Relaxed surfaces of OBa (P63/mmc)

Miller indices refer to the conventional cell with roughly a = 3.9 Å, c = 6.6 Å. A slab's termination, or an adsorbate's site, needn't be the most stable one. Unless it was free, the lattice is the bulk crystal's, which may come from another functional.

A (11-24) slab (18 Ba and 18 O atoms), relaxed in r2SCAN:
36
Lattice="6.559 0 0 0 10.0565 0 0 0 25.7653" pbc="T T F"
Ba 0.924 4.884 7.976
Ba 5.635 9.912 7.976
O 6.458 2.182 8.168
O 0.101 7.21 8.168
O 3.547 0.554 9.2
Ba 4.358 3.257 9.185
O 3.012 5.582 9.2
Ba 2.201 8.286 9.185
Ba 1.171 1.838 10.335
O 6.47 4.434 10.344
Ba 5.388 6.866 10.335
O 0.089 9.462 10.344
O 3.376 2.908 11.611
O 3.183 7.937 11.611
Ba 4.416 0.41 11.665
Ba 2.143 5.439 11.665
O 0 1.501 12.883
Ba 5.468 4.015 12.883
O 0 6.529 12.883
Ba 1.091 9.043 12.883
Ba 2.143 2.591 14.1
Ba 4.416 7.619 14.1
O 3.183 0.093 14.154
O 3.376 5.121 14.154
Ba 5.388 1.164 15.43
O 6.47 3.596 15.421
Ba 1.171 6.192 15.43
O 0.089 8.624 15.421
O 3.012 2.448 16.565
Ba 4.358 4.772 16.58
O 3.547 7.476 16.565
Ba 2.201 9.801 16.58
O 0.101 0.819 17.597
O 6.458 5.848 17.597
Ba 0.924 3.146 17.789
Ba 5.635 8.174 17.789

A (10-10) slab (10 Ba and 10 O atoms), relaxed in r2SCAN:
20
Lattice="3.7869 0 0 0 6.6161 0 0 0 31.1044" pbc="T T F"
Ba 0 4.962 8.104
O 1.893 3.444 9.05
O 1.893 6.48 9.05
Ba 0 1.654 9.94
Ba 1.893 4.962 11.29
O 0 0.014 12.264
O 0 3.294 12.264
Ba 1.893 1.654 13.326
Ba 0 4.962 14.49
O 1.893 0 15.552
O 1.893 3.308 15.552
Ba 0 1.654 16.614
Ba 1.893 4.962 17.778
O 0 3.323 18.84
O 0 6.602 18.84
Ba 1.893 1.654 19.814
Ba 0 4.962 21.164
O 1.893 0.136 22.054
O 1.893 3.172 22.054
Ba 0 1.654 23

A (10-12) slab (14 Ba and 14 O atoms), relaxed in r2SCAN:
28
Lattice="3.7869 0 0 0 9.3163 0 0 0 30.5502" pbc="T T F"
Ba 1.893 0.421 8.063
O 0 2.056 8.341
Ba 1.893 4.418 8.643
O 1.893 6.919 8.583
Ba 0 7.38 10.191
O 0 4.646 10.49
O 1.893 0.166 10.583
Ba 0 2.009 11.026
Ba 1.893 5.114 12.566
O 1.893 2.397 12.992
O 0 6.993 12.966
Ba 1.893 8.997 13.32
Ba 0 2.797 14.888
O 0 0.081 15.275
O 1.893 4.739 15.275
Ba 0 6.68 15.663
Ba 1.893 0.48 17.23
O 0 2.485 17.584
O 1.893 7.08 17.558
Ba 1.893 4.364 17.984
Ba 0 7.469 19.524
O 1.893 9.312 19.967
O 0 4.831 20.06
Ba 0 2.098 20.359
Ba 1.893 5.06 21.907
O 1.893 2.558 21.967
O 0 7.422 22.21
Ba 1.893 9.057 22.487

A (20-23) slab (32 Ba and 32 O atoms), relaxed in r2SCAN:
64
Lattice="7.5737 0 0 1.8934 16.489 0 0 0 26.327" pbc="T T F"
O 1.888 16.183 8.435
Ba 5.685 9.625 8.714
Ba 1.894 9.844 8.708
O 3.925 11.44 8.735
O 7.439 11.447 8.733
Ba 5.678 13.4 8.656
Ba 1.891 13.864 8.794
O 1.895 7.374 9.527
Ba 1.826 0.976 9.563
Ba 5.743 0.96 9.568
O 5.682 7.239 9.65
O 3.771 2.836 9.799
Ba 1.899 4.836 9.932
Ba 5.675 4.773 9.948
O 7.578 2.715 9.969
O 3.946 14.314 10.358
O 7.412 14.322 10.354
Ba 3.764 7.888 11.227
Ba 7.6 7.878 11.233
O 1.891 9.979 11.25
O 5.685 9.866 11.351
Ba 3.804 11.815 11.423
Ba 7.557 11.816 11.422
O 3.746 5.297 11.868
O 7.617 5.289 11.909
O 1.891 0.688 12.241
O 5.682 0.689 12.232
Ba 5.68 15.21 12.194
Ba 1.893 15.292 12.237
Ba 3.775 2.705 12.491
Ba 7.582 2.716 12.583
O 1.893 12.65 13.097
O 5.68 12.501 13.23
Ba 5.671 5.945 13.744
Ba 1.905 5.957 13.836
O 3.79 7.974 14.086
O 7.572 7.973 14.095
Ba 1.894 9.941 14.133
Ba 5.681 9.859 14.09
O 5.637 3.373 14.418
O 1.934 3.365 14.459
Ba 3.77 13.336 14.904
Ba 7.591 13.335 14.905
O 1.889 15.284 14.976
Ba 1.917 0.773 15.1
Ba 5.654 0.784 15.094
O 5.682 15.172 15.077
O 3.628 10.837 15.969
O 7.736 10.829 15.974
Ba 3.781 3.826 16.395
Ba 7.579 3.889 16.379
O 5.676 5.947 16.358
O 1.909 5.825 16.528
O 7.572 1.423 16.677
O 3.785 1.288 16.8
Ba 3.855 7.686 16.764
Ba 7.511 7.701 16.759
Ba 5.682 11.287 17.533
O 3.649 13.71 17.592
O 7.708 13.703 17.594
Ba 5.68 15.307 17.619
Ba 1.889 15.526 17.613
Ba 1.896 11.75 17.671
O 5.685 8.967 17.892
